Relaxed structures from a DFT study of the etch step (*O)2Si(OH)2 + HF(g) + NH3(g) → (*O)2SiF(OH) + H2O(g) + NH3(g) (HF replacing OH, with NH3 as the proton's relay) on amorphous SiO2 with 4.1 OH per nm²

They can include metastable forms and reference structures, such as a clean host or a free molecule. Learned potentials proposed many of the starting structures, and made any amorphous part.

A slab (FH16NO60Si29), relaxed in r2SCAN+rVV10 with the first 34 atoms held:
107
Lattice="12.0481 0 0 -0.1842 12.0409 0 0 0 27.5" pbc="T T F"
H 6.495 8.504 6
H 1.397 2.37 6.221
H 5.891 4.253 6.189
H 11.44 11.547 6.235
O 0.269 11.591 6.618
O 0.771 2.226 6.933
O 8.161 3.645 7.092
H 10.633 4.226 7.212
Si 6.606 3.958 7.436
Si 6.571 8.685 7.449
Si 0.771 0.764 7.654
O 7.192 10.182 7.743
H 2.94 4.14 7.884
Si 9.444 3.98 8.027
O 5.941 2.668 8.148
O 7.549 7.546 8.092
O 5.076 8.57 8.086
O 2.237 0.405 8.21
O 6.488 5.182 8.481
O 9.145 0.083 8.704
O 11.695 0.874 8.784
O 9.067 5.368 8.81
O 3.884 10.753 8.875
O 9.703 2.679 8.951
Si 7.654 6.183 8.968
Si 7.948 10.878 9
Si 3.326 0.06 9.347
Si 10.2 1.178 9.301
Si 4.285 9.267 9.312
O 8.806 9.659 9.647
O 2.968 8.441 9.835
O 6.863 11.426 10.101
O 5.329 9.28 10.562
O 2.308 11.819 10.685
Si 3.013 4.293 9.33
O 3.005 5.889 9.462
O 4.472 1.165 9.661
Si 5.366 2.516 9.669
O 4.386 3.75 9.986
O 1.809 3.58 10.151
O 7.323 6.417 10.541
Si 2.849 7.02 10.574
O 6.534 2.63 10.802
O 10.355 1.097 10.901
Si 9.191 9.475 11.218
O 1.413 6.79 11.292
O 10.678 9.993 11.501
O 11.741 3.274 11.561
O 4.136 7.029 11.575
Si 1.31 3.307 11.672
O 8.99 7.964 11.728
Si 7.106 11.504 11.701
O 9.054 3.188 11.764
Si 10.46 2.364 11.915
Si 4.955 8.404 11.91
O 7.971 0.871 12.025
Si 7.62 2.446 11.998
Si 7.646 7.084 11.97
Si 2.009 0.28 12.142
O 8.172 10.368 12.105
O 1.959 1.911 12.221
O 0.328 11.789 12.364
O 6.401 8.004 12.496
O 1.725 4.568 12.635
O 5.854 11.352 12.714
Si 1.194 6.108 12.755
Si 11.437 10.568 12.805
O 3.968 9.259 12.853
O 7.909 6.062 13.195
O 11.731 6.113 13.347
O 0.261 9.318 13.337
O 2.757 11.616 13.271
O 10.716 1.815 13.403
O 7.147 2.776 13.509
O 1.967 7.165 13.733
O 10.377 11.199 13.886
Si 3.366 10.275 13.962
Si 1.17 8.45 14.369
H 8.013 10.52 14.427
Si 5.937 11.325 14.364
Si 10.304 0.675 14.468
Si 8.235 6.497 14.733
O 8.741 0.919 14.786
O 9.741 7.128 14.772
O 7.156 10.336 14.832
O 6.214 0.771 14.942
Si 7.402 1.869 14.86
Si 11.241 6.529 14.858
H 7.089 8.49 14.922
O 2.287 9.491 14.892
O 4.578 10.688 14.933
O 7.247 7.629 15.346
O 0.119 7.786 15.412
O 8.168 5.227 15.726
O 11.228 0.761 15.792
O 11.364 5.246 15.814
H 7.575 3.731 16.019
H 11.303 1.613 16.228
O 7.384 2.779 16.163
H 8.681 5.399 16.565
H 10.869 5.351 16.655
H 8.406 8.388 16.846
H 10.016 8.759 16.933
N 9.24 8.342 17.441
H 9.462 7.202 17.624
F 9.644 5.953 17.686
H 9.083 8.855 18.301

A slab (FH16NO60Si29), relaxed in r2SCAN+rVV10 with the first 34 atoms held:
107
Lattice="12.0481 0 0 -0.1842 12.0409 0 0 0 27.5" pbc="T T F"
H 6.495 8.504 6
H 1.397 2.37 6.221
H 5.891 4.253 6.189
H 11.44 11.547 6.235
O 0.269 11.591 6.618
O 0.771 2.226 6.933
O 8.161 3.645 7.092
H 10.633 4.226 7.212
Si 6.606 3.958 7.436
Si 6.571 8.685 7.449
Si 0.771 0.764 7.654
O 7.192 10.182 7.743
H 2.94 4.14 7.884
Si 9.444 3.98 8.027
O 5.941 2.668 8.148
O 7.549 7.546 8.092
O 5.076 8.57 8.086
O 2.237 0.405 8.21
O 6.488 5.182 8.481
O 9.145 0.083 8.704
O 11.695 0.874 8.784
O 9.067 5.368 8.81
O 3.884 10.753 8.875
O 9.703 2.679 8.951
Si 7.654 6.183 8.968
Si 7.948 10.878 9
Si 3.326 0.06 9.347
Si 10.2 1.178 9.301
Si 4.285 9.267 9.312
O 8.806 9.659 9.647
O 2.968 8.441 9.835
O 6.863 11.426 10.101
O 5.329 9.28 10.562
O 2.308 11.819 10.685
Si 3.005 4.293 9.332
O 2.982 5.888 9.478
O 4.469 1.168 9.663
Si 5.363 2.521 9.668
O 4.381 3.754 9.983
O 1.805 3.574 10.155
O 7.333 6.407 10.543
Si 2.837 7.025 10.584
O 6.527 2.65 10.805
O 10.366 1.094 10.899
Si 9.193 9.473 11.217
O 1.404 6.806 11.315
O 10.691 9.971 11.486
O 11.741 3.27 11.574
O 4.123 7.035 11.587
O 9.063 3.194 11.749
Si 1.307 3.302 11.676
O 9.001 7.96 11.721
Si 7.115 11.504 11.708
Si 10.458 2.357 11.916
Si 4.963 8.403 11.906
O 7.984 0.88 11.981
Si 7.629 2.45 11.982
Si 7.661 7.077 11.973
Si 2.008 0.28 12.137
O 8.18 10.368 12.101
O 1.961 1.91 12.228
O 0.332 11.779 12.336
O 6.405 7.994 12.474
O 1.713 4.567 12.64
Si 1.178 6.103 12.767
Si 11.466 10.539 12.779
O 5.878 11.387 12.754
O 3.996 9.257 12.876
O 7.927 6.074 13.207
O 0.311 9.292 13.295
O 2.745 11.607 13.269
O 10.7 1.801 13.405
O 11.718 6.127 13.369
O 7.185 2.759 13.507
O 1.984 7.129 13.763
O 10.444 11.16 13.885
Si 3.369 10.28 13.964
Si 10.325 0.624 14.447
Si 1.173 8.435 14.366
Si 5.933 11.382 14.409
O 8.733 0.769 14.702
Si 7.49 1.846 14.841
Si 8.154 6.559 14.765
O 9.693 7.075 14.843
Si 11.204 6.541 14.877
O 2.305 9.464 14.895
O 7.135 10.41 14.932
O 4.562 10.73 14.942
H 8.002 10.834 14.924
O 6.228 0.835 14.991
H 7.272 8.693 14.996
H 3.765 6.811 15.211
O 7.155 7.746 15.205
O 0.121 7.77 15.403
H 5.182 7.632 15.47
O 11.202 0.75 15.794
O 11.342 5.231 15.818
O 7.891 5.349 15.797
N 4.418 7.126 15.921
H 7.833 3.73 15.971
O 7.77 2.757 16.112
H 11.15 1.56 16.304
H 7.039 5.437 16.35
H 10.659 5.101 16.481
H 3.931 7.768 16.535
H 5.072 6.178 16.561
F 5.748 5.446 17.043

A slab (FH16NO60Si29), relaxed in r2SCAN+rVV10 with the first 34 atoms held:
107
Lattice="12.0481 0 0 -0.1842 12.0409 0 0 0 27.5" pbc="T T F"
H 6.495 8.504 6
H 1.397 2.37 6.221
H 5.891 4.253 6.189
H 11.44 11.547 6.235
O 0.269 11.591 6.618
O 0.771 2.226 6.933
O 8.161 3.645 7.092
H 10.633 4.226 7.212
Si 6.606 3.958 7.436
Si 6.571 8.685 7.449
Si 0.771 0.764 7.654
O 7.192 10.182 7.743
H 2.94 4.14 7.884
Si 9.444 3.98 8.027
O 5.941 2.668 8.148
O 7.549 7.546 8.092
O 5.076 8.57 8.086
O 2.237 0.405 8.21
O 6.488 5.182 8.481
O 9.145 0.083 8.704
O 11.695 0.874 8.784
O 9.067 5.368 8.81
O 3.884 10.753 8.875
O 9.703 2.679 8.951
Si 7.654 6.183 8.968
Si 7.948 10.878 9
Si 3.326 0.06 9.347
Si 10.2 1.178 9.301
Si 4.285 9.267 9.312
O 8.806 9.659 9.647
O 2.968 8.441 9.835
O 6.863 11.426 10.101
O 5.329 9.28 10.562
O 2.308 11.819 10.685
Si 3.018 4.295 9.331
O 3.009 5.891 9.467
O 4.469 1.164 9.657
Si 5.364 2.512 9.664
O 4.39 3.749 9.988
O 1.813 3.591 10.157
O 7.315 6.418 10.534
Si 2.845 7.022 10.576
O 6.538 2.605 10.79
O 10.348 1.095 10.902
Si 9.194 9.469 11.217
O 1.401 6.801 11.283
O 11.731 3.281 11.535
O 10.674 9.999 11.521
O 4.128 7.03 11.585
Si 1.298 3.314 11.671
O 8.998 7.954 11.71
Si 7.106 11.488 11.704
O 9.041 3.181 11.754
Si 10.453 2.371 11.906
Si 4.964 8.401 11.909
Si 7.613 2.432 11.991
Si 7.658 7.071 11.965
Si 2.004 0.283 12.142
O 7.965 0.855 12.059
O 8.167 10.35 12.102
O 1.949 1.917 12.217
O 0.323 11.797 12.376
O 6.403 7.98 12.496
O 1.684 4.583 12.641
Si 1.155 6.129 12.746
O 5.857 11.313 12.717
Si 11.407 10.599 12.831
O 3.979 9.247 12.863
O 7.941 6.026 13.158
O 11.701 6.179 13.346
O 2.757 11.61 13.264
O 10.72 1.852 13.4
O 0.224 9.352 13.394
O 7.113 2.782 13.486
O 1.965 7.174 13.722
O 10.328 11.264 13.875
Si 3.373 10.277 13.961
Si 1.159 8.463 14.379
Si 5.961 11.281 14.367
Si 10.312 0.737 14.494
H 8.033 10.421 14.49
Si 8.281 6.403 14.719
O 9.702 7.197 14.736
H 3.843 6.33 14.807
O 6.253 0.738 14.916
O 8.785 1.099 14.9
Si 7.366 1.904 14.854
Si 11.195 6.593 14.868
O 2.303 9.478 14.891
O 7.15 10.274 14.852
O 4.584 10.681 14.937
H 7.132 8.316 15.148
O 7.123 7.363 15.339
O 0.154 7.759 15.433
H 5.322 6.742 15.454
O 8.512 5.098 15.617
N 4.448 6.232 15.618
O 11.298 0.771 15.769
H 7.94 4.305 15.786
H 4.724 5.041 15.896
O 11.249 5.317 15.85
H 10.361 4.965 16.03
O 7.224 2.908 16.101
H 6.288 3.307 16.213
F 4.995 3.951 16.192
H 11.343 1.562 16.308
H 3.977 6.668 16.403
